Relaxed structures: InAs/Al0.625Ga0.375As0.3125Sb0.6875 on InP(001)

Each layer is strained to the substrate's lattice, and an alloy is one quasirandom cell.

A superlattice of the two layers (Al15As30Ga9In24Sb18), relaxed in r2SCAN:
96
Lattice="8.3226 0 0 0 8.3226 0 0 0 37.1973" pbc="T T T"
In 8.316 0.059 0.771
In 8.321 4.103 0.759
In 4.166 0.014 0.904
In 4.161 4.148 0.899
As 2.042 0.015 2.398
As 6.28 0.015 2.409
As 2.04 4.147 2.396
As 6.281 4.147 2.399
In 2.069 2.082 3.988
In 6.253 2.083 3.993
In 2.052 6.242 3.957
In 6.271 6.24 3.962
As 4.16 2.081 5.542
As 4.16 6.241 5.505
As 0.001 2.081 5.569
As 0.001 6.242 5.562
In 0.001 4.163 7.131
In 4.161 4.171 7.103
In 0 8.321 7.131
In 4.161 8.312 7.102
As 2.089 4.163 8.686
As 6.235 4.163 8.687
As 2.089 8.32 8.686
As 6.234 8.32 8.687
In 2.082 2.081 10.257
In 6.241 2.08 10.258
In 2.084 6.241 10.258
In 6.24 6.241 10.26
As 0.002 2.081 11.833
As 4.161 2.08 11.828
As 0.002 6.24 11.825
As 4.161 6.241 11.828
In 4.159 0 13.396
In 0.002 4.167 13.407
In 4.161 4.16 13.397
In 0.004 8.316 13.402
As 2.088 4.169 14.975
As 6.236 4.169 14.971
As 2.086 8.314 14.976
As 6.238 8.313 14.963
In 2.083 2.081 16.533
In 6.242 2.076 16.521
In 2.106 6.241 16.562
In 6.219 6.244 16.551
As 4.169 2.074 18.116
As 8.317 2.081 18.104
As 8.319 6.241 18.105
As 4.169 6.25 18.184
Ga 8.31 4.163 19.444
Al 0 8.321 19.431
Ga 4.164 0.036 19.529
Ga 4.178 4.128 19.495
Sb 2.057 4.132 21.008
Sb 2.048 0.026 21.068
Sb 6.278 0.028 21.073
Sb 6.271 4.136 21.067
Al 2.065 6.211 22.577
Al 6.261 6.243 22.623
Al 1.968 2.111 22.676
Al 6.37 2.082 22.717
Sb 4.15 2.101 24.149
As 0.028 2.109 24.2
Sb 0.023 6.222 24.217
Sb 4.143 6.218 24.161
Al 4.048 0.002 25.699
Al 0.107 0.116 25.652
Al 0.011 4.053 25.74
Ga 4.159 4.154 25.754
As 2.076 0.039 27.142
Sb 6.241 0.025 27.133
As 2.094 4.129 27.123
As 6.234 4.113 27.117
Ga 6.247 6.127 28.526
Ga 2.077 6.232 28.463
Al 2.174 2.097 28.551
Al 6.133 2.184 28.641
Sb 0.017 2.114 30.063
As 4.131 2.107 30.059
Sb 0.016 6.214 30.059
Sb 4.146 6.222 30.071
Ga 4.16 0.118 31.524
Al 8.319 0.006 31.599
Ga 4.129 4.048 31.572
Ga 0.031 4.163 31.647
Sb 6.229 4.119 33.148
Sb 2.097 0.047 33.151
Sb 6.22 0.049 33.151
Sb 2.094 4.117 33.21
Al 6.194 6.244 34.68
Al 2.127 6.26 34.703
Al 1.975 2.065 34.846
Al 6.347 2.084 34.823
Sb 8.315 6.248 36.214
Sb 4.166 2.079 36.293
As 8.316 2.075 36.284
Sb 4.167 6.244 36.319
